Relaxed structures from a DFT study of gaseous CuCp(PH3); name: (cyclopentadienyl)(phosphine)copper

They can include metastable forms and fragments. An ion may have rearranged or come apart. Learned potentials proposed many of the starting structures.

The neutral form of CuCp(PH3) (5 C, 1 Cu, 8 H and 1 P atoms, singlet), relaxed in ωB97X-D3(BJ):
15
pbc="F F F"
Cu 0.431 -0.282 -0.124
C -1.047 1.217 -0.79
C -1.733 0.016 -0.443
C -1.503 -0.24 0.941
C -0.674 0.803 1.45
C -0.392 1.704 0.38
H -1.045 1.695 -1.77
H -2.348 -0.586 -1.113
H -1.912 -1.071 1.515
H -0.336 0.907 2.481
H 0.197 2.619 0.451
P 2.164 -1.416 -0.622
H 2.024 -2.744 -1.077
H 3.146 -1.66 0.361
H 3.029 -0.962 -1.64

The cation of CuCp(PH3) (5 C, 1 Cu, 8 H and 1 P atoms, charge +1, doublet), relaxed in ωB97X-D3(BJ):
15
pbc="F F F"
Cu 0.462 -0.301 -0.104
C -0.589 1.728 -0.119
C -1.353 0.793 -0.887
C -1.799 -0.286 -0.011
C -1.317 -0.016 1.258
C -0.554 1.252 1.196
H -0.145 2.652 -0.489
H -1.586 0.88 -1.951
H -2.426 -1.126 -0.309
H -1.487 -0.603 2.161
H -0.073 1.736 2.048
P 2.321 -1.429 -0.592
H 2.274 -2.245 -1.735
H 2.779 -2.346 0.37
H 3.491 -0.69 -0.838
